Relaxed point defects in MgIn2P4S12 (P2)

Each is one defect in a periodic cell, named by the atoms that it adds and removes. Nearby atoms may have rearranged, and its site needn't be the most stable one. Unless it was free, the lattice is the bulk crystal's, which may come from another functional.

In in place of one P atom (In7Mg3P11S36, charge +5, atomic moments summing to 0.6 μB), loosely relaxed in r2SCAN+rVV10:
57
Lattice="8.0347 0 -6.5679 0 10.5349 0 10.1914 0 6.5662" pbc="T T T"
S 8.928 9.016 -4.956
S 6.034 3.685 -4.926
S 8.947 5.504 -4.944
In 9.359 0.435 -3.576
S 8.16 3.634 -1.96
S 11.012 5.372 -1.848
S 14.133 6.94 -1.76
S 11.103 1.534 -1.685
S 14.229 3.515 -1.733
S 8.076 7.032 -1.659
S 11.109 8.769 -1.672
S 14.072 10.52 -1.718
S 4.971 1.625 -1.592
S 4.955 5.181 -1.555
S 2.1 7.054 -1.571
S 5.053 8.801 -1.609
S 8.022 0.199 -1.393
P 9.05 5.286 -1.251
P 15.139 5.251 -1.199
P 2.975 5.247 -1.082
P 12.169 10.429 -1.135
P 5.979 10.515 -1.065
In 12.111 3.631 -0.301
In 6.366 3.233 -0.175
Mg 12.107 6.914 -0.108
In 15.033 8.793 -0.088
Mg 6.062 6.925 -0.012
In 9.133 8.804 0.086
In 2.986 8.782 0.198
P 9.173 5.137 0.953
P 15.21 5.287 1.01
P 2.849 5.267 1.138
P 12.133 10.282 1.112
S 1.906 2.14 1.212
P 6.108 10.479 1.178
S 10.146 3.424 1.385
S 7.208 5.095 1.533
S 16.142 7.074 1.523
S 15.3 0.508 1.583
S 13.245 5.208 1.561
S 10.127 6.834 1.579
S 13.015 8.546 1.606
S 7.102 8.737 1.644
S 10.283 0.099 1.706
S 4.097 6.724 1.747
S 13.489 1.309 1.768
S 7.016 1.63 1.755
S 3.477 3.351 1.782
S 4.212 10.276 1.823
S 12.157 3.684 4.766
S 9.054 5.306 4.792
S 9.191 8.836 4.883
S 12.116 0.151 4.972
P 10.2 0.009 5.175
S 8.989 1.533 5.414
In 10.195 3.643 6.494
Mg 10.174 7.139 6.515

In in place of one P atom (In7Mg3P11S36, charge +3, atomic moments summing to 0.6 μB), loosely relaxed in r2SCAN+rVV10:
57
Lattice="8.0347 0 -6.5679 0 10.5349 0 10.1914 0 6.5662" pbc="T T T"
In 8.275 3.561 -6.309
S 8.604 9.315 -5.446
S 9.166 5.665 -4.944
S 6.074 3.726 -4.769
In 7.244 0.812 -4.333
S 9.123 2.318 -4.185
S 11.016 5.262 -1.889
S 8.09 3.589 -1.833
S 14.227 6.784 -1.814
S 14.132 10.473 -1.756
S 8.02 0.038 -1.728
S 5.1 1.638 -1.745
S 14.313 3.379 -1.718
S 8.128 7.021 -1.693
S 2.108 7.056 -1.669
S 11.169 8.781 -1.717
S 11.156 1.513 -1.619
S 2.085 3.619 -1.572
S 5 5.281 -1.626
S 5.189 8.781 -1.625
P 9.055 5.255 -1.272
P 15.218 5.085 -1.197
P 6.095 0.005 -1.109
P 3.031 5.32 -1.086
P 12.236 10.437 -1.123
S 17.218 1.346 -0.51
In 12.121 3.472 -0.347
In 15.139 8.707 -0.254
Mg 12.113 6.863 -0.247
In 3.147 8.981 -0.065
In 5.935 3.362 0.028
Mg 6.157 7.011 0.013
In 9.208 8.908 0.013
P 9.178 5.165 0.939
P 15.192 5.207 1.011
P 6.089 0.054 1.106
P 3.099 5.428 1.115
P 12.231 10.23 1.102
S 10.152 3.492 1.441
S 16.154 6.986 1.448
S 13.206 5.113 1.484
S 7.224 5.195 1.539
S 10.147 6.879 1.489
S 13.001 8.413 1.503
S 4.152 0.086 1.648
S 7.11 1.692 1.62
S 4.09 7.143 1.597
S 7.139 8.878 1.599
S 10.386 0.076 1.717
S 13.682 1.121 1.746
S 3.97 3.731 1.733
S 15.243 10.275 1.979
S 9.241 8.85 4.808
S 9.164 5.073 4.89
S 12.137 0.116 4.962
P 10.387 10.236 5.832
Mg 10.147 6.995 6.321

In in place of one P atom (In7Mg3P11S36, charge -1, atomic moments summing to 0.6 μB), loosely relaxed in r2SCAN+rVV10:
57
Lattice="8.0347 0 -6.5679 0 10.5349 0 10.1914 0 6.5662" pbc="T T T"
In 8.068 3.376 -6.484
Mg 8.035 6.948 -6.495
P 8.024 10.517 -5.394
S 6.082 0.022 -4.875
S 8.986 8.786 -4.87
S 9.019 1.609 -4.793
S 8.67 5.211 -4.822
S 8.037 0.015 -1.741
S 14.096 0.08 -1.687
S 5.104 1.627 -1.717
S 8.124 3.582 -1.662
S 14.143 3.653 -1.748
S 11.016 5.283 -1.674
S 11.116 1.648 -1.642
S 8.091 6.999 -1.612
S 14.177 7.034 -1.646
S 5.119 8.812 -1.636
S 11.189 8.848 -1.647
S 1.986 10.525 -1.586
S 4.966 5.207 -1.538
S 2.078 6.944 -1.499
P 6.117 10.532 -1.151
P 12.178 0.035 -1.11
P 9.035 5.259 -1.119
P 15.123 5.29 -1.131
P 2.987 5.169 -0.874
In 6.059 3.339 0.011
In 12.172 3.344 0.021
Mg 6.03 6.998 0.03
Mg 12.147 7.038 -0.049
In 9.118 8.983 -0.033
In 15.196 8.97 -0.023
In 3.064 8.831 0.086
P 6.148 0.036 1.075
P 12.137 0.014 1.119
P 15.138 5.238 1.073
P 9.164 5.27 1.084
S 4.215 0.156 1.635
S 7.287 1.594 1.577
S 15.951 3.511 1.592
S 7.213 5.306 1.646
S 13.151 5.296 1.573
S 10.126 7.013 1.568
S 16.05 6.988 1.612
S 7.108 8.835 1.6
S 13.123 8.818 1.605
S 10.22 0.039 1.682
S 13.178 1.626 1.692
S 10.099 3.607 1.663
In 3.022 5.184 1.702
S 4.226 7.274 1.742
S 4.418 3.237 1.987
S 9.226 1.625 4.948
S 12.18 3.596 4.9
S 9.049 5.28 4.925
S 9.257 8.801 4.992
P 10.252 0 5.517

In in place of one P atom (In7Mg3P11S36, charge -3, atomic moments summing to 0.7 μB), loosely relaxed in r2SCAN+rVV10:
57
Lattice="8.0347 0 -6.5679 0 10.5349 0 10.1914 0 6.5662" pbc="T T T"
In 8.094 3.425 -6.486
Mg 8.062 6.987 -6.492
P 8.023 0.009 -5.401
S 6.076 0.05 -4.9
S 8.993 8.819 -4.877
S 9.042 1.624 -4.82
S 8.695 5.256 -4.825
S 8.046 0.006 -1.767
S 14.289 3.659 -1.802
S 14.09 0.03 -1.684
S 11.083 1.496 -1.746
S 5.132 1.636 -1.743
S 10.948 5.306 -1.705
S 5.122 8.814 -1.675
S 1.983 0.022 -1.584
S 8.057 3.587 -1.597
S 8.041 6.993 -1.591
S 14.193 7.016 -1.633
S 11.211 8.732 -1.624
S 4.947 5.229 -1.541
S 2.076 7.003 -1.512
P 6.123 10.531 -1.177
P 9.003 5.255 -1.087
P 15.175 5.276 -1.135
P 12.157 10.5 -1.126
P 2.977 5.221 -0.851
In 9.127 8.96 -0.057
In 12.186 3.272 0.011
Mg 12.147 6.938 -0.042
Mg 6.008 7.003 0.036
In 15.176 8.935 -0.007
In 5.937 3.358 0.115
In 3.094 8.855 0.083
P 6.135 0.026 1.044
P 9.116 5.271 1.126
P 15.168 5.27 1.074
P 12.156 10.488 1.119
S 7.286 1.573 1.547
S 4.221 0.138 1.58
S 15.993 3.542 1.599
S 13.227 5.347 1.644
S 10.119 7.011 1.564
S 16.117 7.024 1.599
S 13.089 8.722 1.592
S 7.123 8.832 1.565
S 10.229 0.026 1.656
In 3.053 5.222 1.744
S 7.157 5.356 1.655
S 4.218 7.317 1.74
S 13.231 1.485 1.761
S 10.015 3.644 1.766
S 4.297 3.261 1.949
S 12.181 3.638 4.904
S 9.22 1.65 4.951
S 9.116 5.356 4.955
S 9.259 8.831 4.995
P 10.249 0.027 5.513

In in place of one S atom (In7Mg3P12S35, charge +1), loosely relaxed in r2SCAN+rVV10:
57
Lattice="8.0347 0 -6.5679 0 10.5349 0 10.1914 0 6.5662" pbc="T T T"
In 8 3.414 -6.53
P 8.006 0.055 -5.453
S 8.992 5.393 -4.99
S 6.074 0.111 -4.909
S 9.014 1.691 -4.859
S 8.972 8.858 -4.946
S 8.313 3.604 -1.908
S 8.008 0.047 -1.729
S 14.07 0.07 -1.701
S 5.036 1.615 -1.703
S 2.058 6.943 -1.666
S 8.124 6.992 -1.669
S 5.095 8.799 -1.689
S 11.084 1.646 -1.594
S 2.049 3.559 -1.579
S 14.239 3.561 -1.57
S 11.125 5.304 -1.643
S 14.182 7.008 -1.646
S 11.18 8.825 -1.648
S 4.963 5.214 -1.534
P 9.136 5.288 -1.188
P 6.084 10.51 -1.183
P 12.165 0.005 -1.099
P 15.147 5.301 -1.093
P 2.964 5.227 -0.979
In 6.39 3.277 -0.338
In 2.97 8.884 -0.066
In 9.101 8.949 -0.053
Mg 6.015 7.001 -0.015
Mg 12.158 7.036 0.001
In 15.198 8.998 0.004
In 12.178 3.374 0.106
P 9.139 5.217 1.028
P 6.061 10.507 1.042
P 12.11 0.004 1.128
P 15.2 5.299 1.113
P 3.001 5.261 1.21
S 7.126 5.163 1.477
S 4.146 0.005 1.646
S 7.117 1.619 1.567
S 10.048 3.558 1.64
S 13.216 5.314 1.641
S 10.042 6.961 1.584
S 16.134 7.044 1.613
S 3.955 7.078 1.566
S 7.049 8.796 1.586
S 13.115 8.818 1.617
S 10.182 0.005 1.666
S 13.145 1.615 1.72
S 16.107 3.629 1.694
In 4.441 2.808 2.623
S 12.132 0.04 4.882
S 9.193 1.684 4.88
S 9.062 5.297 4.91
S 9.203 8.866 4.931
P 10.207 0.059 5.453
Mg 10.162 7.062 6.52

In in place of one S atom (In7Mg3P12S35, charge +3), loosely relaxed in r2SCAN+rVV10:
57
Lattice="8.0347 0 -6.5679 0 10.5349 0 10.1914 0 6.5662" pbc="T T T"
Mg 8.018 6.951 -6.547
P 8.007 10.499 -5.445
S 6.092 0.008 -4.861
S 8.989 8.762 -4.907
S 8.995 1.611 -4.846
S 9.144 5.183 -4.838
S 8.372 3.622 -1.918
S 14.122 0.053 -1.766
S 11.194 1.744 -1.804
S 4.995 1.636 -1.695
S 14.168 3.573 -1.677
S 14.221 7.011 -1.71
S 11.154 8.872 -1.72
S 7.985 0.133 -1.598
S 11.13 5.34 -1.633
S 8.109 7.033 -1.646
S 2.126 3.454 -1.525
S 5 5.269 -1.534
S 2.1 6.828 -1.471
S 5.092 8.822 -1.533
P 12.216 0.01 -1.214
P 9.137 5.33 -1.176
P 15.17 5.305 -1.172
P 6.055 0.047 -1.085
P 3.049 5.095 -0.911
In 6.398 3.361 -0.479
In 18.168 3.277 0.004
Mg 12.174 7.088 -0.047
In 2.945 8.88 0.014
In 9.104 8.959 -0.018
In 15.232 8.973 -0.014
In 12.139 3.44 0.139
Mg 6.063 7.055 0.083
P 12.111 0.068 1.032
P 9.151 5.25 1.039
P 5.937 0.063 1.144
P 15.202 5.24 1.053
P 3.104 5.153 1.332
S 7.144 5.214 1.484
S 13.103 8.87 1.535
S 10.19 0.085 1.603
S 13.182 1.649 1.625
S 10.022 3.56 1.631
S 16.092 3.553 1.626
S 13.23 5.335 1.605
S 10.058 6.998 1.59
S 16.16 6.958 1.588
S 4.001 0.133 1.693
S 6.707 1.92 1.738
S 7.017 8.97 1.727
S 4.056 6.913 1.762
In 4.436 2.941 2.766
S 9.2 1.586 4.856
S 9.105 5.225 4.891
S 9.228 8.766 4.941
S 12.135 10.477 4.865
P 10.217 10.498 5.451

In in place of one S atom (In7Mg3P12S35, charge -1), loosely relaxed in r2SCAN+rVV10:
57
Lattice="8.0347 0 -6.5679 0 10.5349 0 10.1914 0 6.5662" pbc="T T T"
P 8.052 0.051 -5.453
S 9.04 5.355 -5.034
S 9.036 8.863 -4.96
S 6.12 0.073 -4.906
S 9.033 1.702 -4.849
S 5.112 1.478 -1.894
S 4.849 5.445 -1.856
S 14.04 0.079 -1.698
S 5.164 8.712 -1.66
S 8.062 10.458 -1.693
S 8.123 3.559 -1.611
S 14.227 3.588 -1.6
S 11.069 5.223 -1.576
S 8.164 6.944 -1.601
S 14.184 7.018 -1.63
S 11.175 8.803 -1.606
S 11.016 1.594 -1.513
P 6.117 10.475 -1.177
P 9.067 5.193 -1.057
P 2.968 5.324 -1.133
P 15.155 5.298 -1.102
P 12.138 10.523 -1.063
Mg 6.055 6.885 -0.053
In 3.073 8.883 -0.092
In 5.78 3.346 -0.037
In 0.039 3.437 0.002
Mg 12.169 7.015 -0.013
In 15.198 9.024 -0.021
In 12.112 3.369 0.104
In 9.088 8.904 0.066
P 3.051 5.185 1.081
P 15.226 5.296 1.099
P 6.134 10.486 1.067
P 9.157 5.281 1.152
P 12.139 10.532 1.158
S 4.003 6.975 1.537
S 4.173 0.006 1.605
S 13.248 5.31 1.62
S 10.192 7.014 1.6
S 16.155 7.051 1.593
S 6.991 8.684 1.589
S 13.166 8.819 1.634
S 10.224 0.029 1.726
S 7.234 1.457 1.691
S 13.183 1.626 1.697
S 16.155 3.635 1.667
S 7.237 5.358 1.717
S 10.11 3.632 1.772
In 4.34 2.9 2.562
S 12.164 0.1 4.899
S 9.198 1.693 4.91
S 12.229 3.632 4.864
S 9.07 5.323 4.91
S 12.128 7.04 4.921
S 9.22 8.89 4.934
P 10.243 0.075 5.457
Mg 10.17 7.069 6.553

In in place of one S atom (In7Mg3P12S35, charge -3), relaxed in r2SCAN+rVV10:
57
Lattice="8.0347 0 -6.5679 0 10.5349 0 10.1914 0 6.5662" pbc="T T T"
Mg 8.063 7.137 -6.52
P 8.041 0.096 -5.447
S 9.076 5.386 -5.007
S 6.102 0.12 -4.924
S 9.019 1.757 -4.878
S 6.038 3.694 -4.903
S 9.058 8.928 -4.921
S 10.892 1.239 -1.89
S 5.124 1.544 -1.883
S 4.868 5.477 -1.807
S 14.038 0.006 -1.718
S 14.522 3.58 -1.687
S 2.086 3.66 -1.658
S 10.91 5.28 -1.692
S 14.221 6.979 -1.652
S 5.119 8.781 -1.669
S 8.05 10.491 -1.721
S 8.012 3.587 -1.576
S 8.045 6.964 -1.593
S 1.971 7.08 -1.605
S 11.233 8.591 -1.612
P 12.097 10.401 -1.157
P 6.113 10.523 -1.192
P 15.269 5.303 -1.138
P 2.993 5.364 -1.08
P 8.994 5.216 -1.04
Mg 12.145 6.804 -0.054
Mg 6.017 6.974 -0.057
In 3.073 8.959 -0.058
In 9.126 8.863 -0.021
In 15.159 8.984 0.006
In 12.055 3.135 0.133
In 5.725 3.387 0.059
P 6.152 -0.001 1.044
P 3.09 5.233 1.143
P 15.259 5.339 1.076
P 12.178 10.418 1.122
P 9.04 5.275 1.194
S 13.073 8.602 1.518
S 10.235 0.002 1.635
S 4.197 0.079 1.591
S 13.342 5.33 1.649
S 10.142 6.987 1.577
S 3.995 7.063 1.555
S 16.227 7.094 1.587
S 7.003 8.741 1.556
S 7.259 1.501 1.667
S 7.091 5.485 1.686
S 13.341 1.248 1.911
S 9.852 3.676 1.96
In 4.422 3 2.796
S 12.159 0.12 4.908
S 9.205 1.71 4.896
S 9.213 5.477 4.962
S 9.238 8.912 4.958
P 10.24 0.097 5.47
In 10.216 3.506 6.532

In in place of one S atom (In7Mg3P12S35, charge +2, atomic moments summing to 0.7 μB), relaxed in r2SCAN+rVV10:
57
Lattice="8.0347 0 -6.5679 0 10.5349 0 10.1914 0 6.5662" pbc="T T T"
In 7.997 3.341 -6.538
P 8.009 0.007 -5.441
S 6.085 0.057 -4.879
S 9.067 5.296 -4.921
S 8.979 8.806 -4.917
S 9.009 1.647 -4.839
S 8.354 3.619 -1.923
S 14.095 0.053 -1.721
S 5.015 1.629 -1.698
S 11.136 1.674 -1.668
S 8.124 7.018 -1.654
S 14.205 7.002 -1.669
S 11.169 8.837 -1.667
S 8.001 0.102 -1.645
S 14.205 3.556 -1.62
S 11.136 5.323 -1.635
S 2.08 6.893 -1.581
S 5.1 8.816 -1.606
S 2.096 3.508 -1.549
S 4.99 5.252 -1.54
P 9.146 5.313 -1.182
P 6.07 0.016 -1.126
P 15.159 5.291 -1.126
P 12.193 10.528 -1.132
P 3.011 5.17 -0.959
In 6.402 3.326 -0.425
Mg 6.051 7.035 0.035
Mg 18.206 7.002 -0.013
Mg 12.169 7.057 -0.011
In 2.959 8.873 -0.016
In 9.106 8.957 -0.022
In 15.216 8.978 0.003
In 12.168 3.397 0.13
P 9.145 5.232 1.033
P 5.999 0.03 1.101
P 12.115 0.026 1.102
P 15.204 5.262 1.089
P 3.049 5.232 1.25
S 7.135 5.189 1.476
S 10.038 3.558 1.636
S 13.226 5.316 1.63
S 10.047 6.978 1.592
S 16.152 6.994 1.605
S 13.113 8.835 1.596
S 10.188 0.042 1.655
S 4.073 0.068 1.689
S 13.167 1.624 1.691
S 6.893 1.788 1.672
S 16.107 3.586 1.666
S 4.006 7.017 1.655
S 7.033 8.891 1.663
In 4.392 2.828 2.707
S 9.202 1.635 4.877
S 9.087 5.252 4.91
S 9.218 8.816 4.943
S 12.138 10.526 4.887
P 10.216 0.01 5.461

In in place of one S atom (In7Mg3P12S35, charge -2, atomic moments summing to 0.7 μB), loosely relaxed in r2SCAN+rVV10:
57
Lattice="8.0347 0 -6.5679 0 10.5349 0 10.1914 0 6.5662" pbc="T T T"
Mg 8.042 7.101 -6.56
P 8.046 0.076 -5.455
S 9.058 5.37 -5.022
S 6.112 0.097 -4.921
S 9.028 1.728 -4.864
S 9.043 8.895 -4.946
S 5.114 1.496 -1.893
S 4.861 5.459 -1.833
S 14.032 0.041 -1.695
S 2.062 3.642 -1.684
S 14.364 3.602 -1.655
S 5.147 8.739 -1.659
S 8.058 10.478 -1.698
S 10.968 1.453 -1.619
S 8.076 3.575 -1.607
S 10.988 5.266 -1.644
S 8.092 6.955 -1.594
S 14.207 7.012 -1.645
S 11.195 8.7 -1.612
P 6.117 10.493 -1.177
P 9.034 5.21 -1.057
P 2.982 5.338 -1.109
P 15.212 5.307 -1.129
P 12.114 10.457 -1.087
In 3.072 8.916 -0.077
In 5.763 3.369 -0.013
In 0.026 3.471 -0.017
Mg 6.037 6.92 -0.045
Mg 12.161 6.919 -0.037
In 9.098 8.875 0.03
In 15.181 8.996 -0.008
In 12.091 3.285 0.127
P 3.069 5.205 1.11
P 15.245 5.326 1.081
P 6.137 10.504 1.066
P 12.147 10.46 1.15
P 9.108 5.271 1.163
S 3.997 7.014 1.548
S 4.178 0.036 1.609
S 13.306 5.348 1.642
S 10.169 6.994 1.59
S 16.209 7.074 1.584
S 6.99 8.706 1.584
S 13.127 8.707 1.595
S 7.237 1.472 1.695
S 16.184 3.664 1.656
S 7.173 5.412 1.703
S 10.22 10.523 1.7
S 13.22 1.468 1.772
S 9.994 3.64 1.846
In 4.398 2.934 2.649
S 12.161 0.108 4.9
S 9.2 1.701 4.897
S 9.149 5.404 4.931
S 12.151 7.056 4.937
S 9.228 8.9 4.939
P 10.238 0.085 5.457

P in place of one Mg atom (In6Mg2P13S36, charge +1), relaxed in r2SCAN+rVV10:
57
Lattice="8.0347 0 -6.5679 0 10.5349 0 10.1914 0 6.5662" pbc="T T T"
P 8.021 7.04 -6.553
P 7.977 10.526 -5.465
S 9.099 5.282 -4.951
S 8.959 8.737 -4.992
S 6.066 0.033 -4.901
S 9.05 1.571 -4.874
S 5.999 3.575 -4.898
S 8.021 0.029 -1.689
S 14.095 0.052 -1.693
S 5.068 1.63 -1.694
S 11.146 1.634 -1.703
S 8.126 3.596 -1.698
S 14.234 3.595 -1.697
S 4.946 5.276 -1.639
S 11.059 5.258 -1.624
S 2.009 6.995 -1.595
S 8.134 6.987 -1.614
S 14.204 6.995 -1.615
S 5.121 8.801 -1.636
S 11.185 8.812 -1.634
P 6.101 0.01 -1.12
P 12.166 0.01 -1.123
P 2.981 5.235 -1.092
P 9.078 5.242 -1.101
P 15.153 5.255 -1.114
In 6.084 3.332 -0.005
In 12.13 3.333 -0.006
Mg 6.089 7 0
Mg 12.135 7.002 0
In 3.085 8.96 -0.011
In 9.111 8.952 -0.004
In 15.134 8.977 -0.018
P 6.049 0.007 1.11
P 12.124 0.015 1.108
P 9.147 5.244 1.102
P 15.25 5.226 1.079
P 3.068 5.258 1.103
S 7.166 5.257 1.623
S 13.293 5.284 1.641
S 4.014 6.996 1.609
S 10.09 6.991 1.611
S 16.237 6.996 1.568
S 7.038 8.814 1.628
S 13.111 8.81 1.623
S 4.119 0.041 1.672
S 10.204 0.032 1.678
S 7.065 1.633 1.69
S 13.161 1.635 1.675
S 3.983 3.598 1.692
S 10.105 3.602 1.702
S 12.153 0.033 4.891
S 9.176 1.572 4.857
S 12.232 3.58 4.885
S 9.119 5.289 4.947
S 9.259 8.736 4.984
P 10.241 10.524 5.453
In 10.196 3.309 6.557

P in place of one Mg atom (In6Mg2P13S36, charge +3), relaxed in r2SCAN+rVV10:
57
Lattice="8.0347 0 -6.5679 0 10.5349 0 10.1914 0 6.5662" pbc="T T T"
P 7.961 10.438 -5.451
S 9.001 5.383 -5.065
S 8.941 8.62 -5.039
S 9.079 1.452 -4.853
S 6.062 10.53 -4.881
S 8.099 3.631 -1.761
S 14.35 3.638 -1.768
S 8.015 0.053 -1.68
S 14.111 0.054 -1.71
S 5.045 1.645 -1.674
S 11.201 1.655 -1.75
S 4.861 5.311 -1.674
S 11.183 8.82 -1.653
S 11.075 5.247 -1.629
S 8.154 7.004 -1.633
S 14.222 7.027 -1.621
S 5.119 8.809 -1.638
P 6.097 0.029 -1.108
P 12.173 0.008 -1.142
P 2.927 5.19 -1.093
P 9.081 5.251 -1.121
P 15.181 5.308 -1.134
In 0.015 3.158 0
In 6.118 3.322 -0.017
In 12.104 3.321 -0.007
Mg 6.111 7.016 -0.019
Mg 12.114 7.011 -0.011
In 3.129 9.01 0.002
In 9.113 8.965 -0.005
In 15.089 9.005 -0.01
P 6.053 0.01 1.128
P 12.128 0.026 1.099
P 9.137 5.242 1.083
P 15.296 5.188 1.061
P 3.043 5.302 1.1
S 16.372 6.955 1.492
S 13.186 1.645 1.649
S 16.198 3.504 1.618
S 7.145 5.252 1.595
S 13.356 5.3 1.636
S 4 7.021 1.591
S 10.077 6.985 1.604
S 7.042 8.82 1.638
S 13.105 8.806 1.63
S 4.115 0.049 1.702
S 10.214 0.044 1.681
S 7.028 1.659 1.728
S 3.881 3.634 1.729
S 10.091 3.602 1.705
S 12.161 0.01 4.876
S 9.136 1.454 4.862
S 12.211 3.51 4.91
S 9.229 5.402 5.04
S 12.039 6.968 5.043
S 9.287 8.621 5.03
P 10.266 10.448 5.452
P 10.195 6.958 6.538

P in place of one Mg atom (In6Mg2P13S36, charge -1), loosely relaxed in r2SCAN+rVV10:
57
Lattice="8.0347 0 -6.5679 0 10.5349 0 10.1914 0 6.5662" pbc="T T T"
P 7.993 10.526 -5.457
S 9.17 5.302 -5.012
S 6.057 10.497 -4.953
S 8.99 1.669 -4.93
S 9.029 8.909 -4.8
S 13.77 3.527 -1.739
S 8.089 3.626 -1.697
S 13.957 7.052 -1.656
S 7.993 0.069 -1.644
S 14.042 0.061 -1.609
S 5.046 1.646 -1.632
S 10.997 1.559 -1.557
S 2.292 3.512 -1.645
S 5.097 5.297 -1.618
S 10.967 5.279 -1.628
S 2.276 7.039 -1.597
S 8.068 7.037 -1.568
S 11.129 8.8 -1.572
P 14.94 5.171 -1.531
S 5.065 8.853 -1.522
P 6.084 0.035 -1.057
P 3.141 5.21 -1.095
P 9.028 5.284 -1.097
P 12.12 10.526 -1.045
In 15.187 8.804 -0.097
In 6.095 3.354 0.018
Mg 12.113 6.969 0.022
Mg 6.069 7.051 0.048
In 9.101 8.988 0.025
In 12.091 3.304 0.103
In 3.015 9.023 0.184
P 15.182 5.172 0.701
P 3.13 5.261 1.103
P 9.111 5.26 1.108
P 6.068 0.054 1.172
P 12.131 10.487 1.18
S 16.232 6.834 1.326
S 16.091 3.503 1.362
S 13.29 5.245 1.544
S 7.14 5.286 1.645
S 10.069 6.983 1.632
S 7.124 1.668 1.708
S 4.028 3.603 1.717
S 10.021 3.588 1.708
S 4.054 6.997 1.67
S 7.044 8.85 1.673
S 13.131 8.759 1.65
S 4.16 0.106 1.79
S 13.116 1.584 1.779
S 10.207 10.502 1.76
S 9.227 1.593 4.799
S 9.219 8.81 4.822
S 12.157 10.503 4.929
S 9.76 5.326 4.953
P 10.212 10.495 5.434
P 10.41 6.726 6.227
In 10.204 3.296 6.478

P in place of one Mg atom (In6Mg2P13S36, charge -3), loosely relaxed in r2SCAN+rVV10:
57
Lattice="8.0347 0 -6.5679 0 10.5349 0 10.1914 0 6.5662" pbc="T T T"
P 7.86 0.124 -5.385
S 8.847 1.784 -4.858
S 9.269 4.985 -4.654
S 8.8 9.022 -4.686
S 2.28 3.336 -1.726
S 13.954 3.555 -1.727
S 5.348 4.977 -1.733
S 14.003 0.005 -1.622
S 5.073 1.577 -1.643
S 10.995 1.561 -1.627
S 11.012 5.258 -1.598
S 8.11 6.933 -1.585
S 14.067 7.019 -1.634
S 4.936 8.804 -1.563
S 11.092 8.781 -1.574
S 7.942 10.459 -1.621
S 8.221 3.462 -1.514
P 15.111 5.19 -1.356
P 3.345 4.949 -1.342
P 6.014 10.461 -1.066
P 12.09 10.513 -1.076
P 9.069 5.195 -1.042
P 1.38 6.838 -0.622
Mg 5.991 6.932 -0.115
In 12.107 3.298 -0.016
In 0.03 3.634 -0.013
Mg 12.14 6.978 -0.001
In 15.253 8.796 -0.033
In 6.048 3.251 0.13
In 9.043 8.899 0.076
In 2.726 9.044 0.212
P 2.891 5.359 0.804
P 15.153 5.252 0.876
P 12.047 10.497 1.145
P 9.12 5.253 1.16
P 5.986 10.486 1.156
S 3.96 7.026 1.404
S 16.097 3.607 1.509
S 13.174 5.163 1.48
S 16.089 0.095 1.617
S 4.053 3.75 1.58
S 10.087 6.994 1.64
S 15.961 6.956 1.628
S 6.923 8.716 1.635
S 13.055 8.794 1.632
S 10.119 0.01 1.711
S 7.103 1.513 1.738
S 13.027 1.595 1.739
S 7.153 5.286 1.664
S 4.08 0.092 1.754
S 10.065 3.616 1.771
S 12.9 6.687 4.312
S 9.123 9.051 4.836
S 9.207 1.864 4.898
S 12.057 0.087 4.998
S 9.855 5.876 5.338
P 10.092 0.156 5.501

P in place of one Mg atom (In6Mg2P13S36, charge +2, atomic moments summing to 0.7 μB), relaxed in r2SCAN+rVV10:
57
Lattice="8.0347 0 -6.5679 0 10.5349 0 10.1914 0 6.5662" pbc="T T T"
P 7.977 10.479 -5.457
S 9.048 5.333 -5.022
S 8.963 8.691 -5.005
S 6.07 0.009 -4.889
S 9.068 1.517 -4.867
S 8.013 0.034 -1.692
S 14.109 0.046 -1.707
S 5.054 1.635 -1.685
S 11.181 1.642 -1.732
S 8.112 3.61 -1.735
S 14.293 3.621 -1.741
S 4.903 5.287 -1.66
S 11.065 5.251 -1.634
S 1.917 6.964 -1.558
S 8.141 6.992 -1.628
S 14.217 7.013 -1.622
S 5.113 8.802 -1.638
S 11.184 8.814 -1.648
P 6.095 0.015 -1.116
P 12.176 0.004 -1.138
P 2.953 5.199 -1.097
P 9.077 5.244 -1.116
P 15.164 5.284 -1.121
In 0.005 3.221 -0.004
In 6.101 3.324 -0.014
In 12.123 3.326 -0.012
Mg 6.096 7.007 -0.012
Mg 12.125 7.005 -0.01
In 3.102 8.991 0.002
In 9.111 8.957 -0.009
In 15.124 8.987 -0.013
P 6.051 0.007 1.117
P 12.129 0.018 1.098
P 9.144 5.24 1.088
P 15.269 5.201 1.074
P 3.059 5.278 1.097
S 16.297 6.96 1.54
S 16.186 3.528 1.641
S 7.157 5.253 1.605
S 13.316 5.282 1.632
S 4.004 7.008 1.6
S 10.083 6.986 1.604
S 7.041 8.816 1.63
S 13.111 8.804 1.622
S 4.119 0.046 1.693
S 10.212 0.035 1.674
S 7.049 1.644 1.706
S 13.176 1.637 1.656
S 3.936 3.616 1.711
S 10.099 3.599 1.699
S 12.155 0.014 4.878
S 9.153 1.515 4.86
S 12.222 3.532 4.893
S 9.178 5.339 4.997
S 9.266 8.688 4.988
P 10.25 10.482 5.448
P 10.189 6.964 6.543
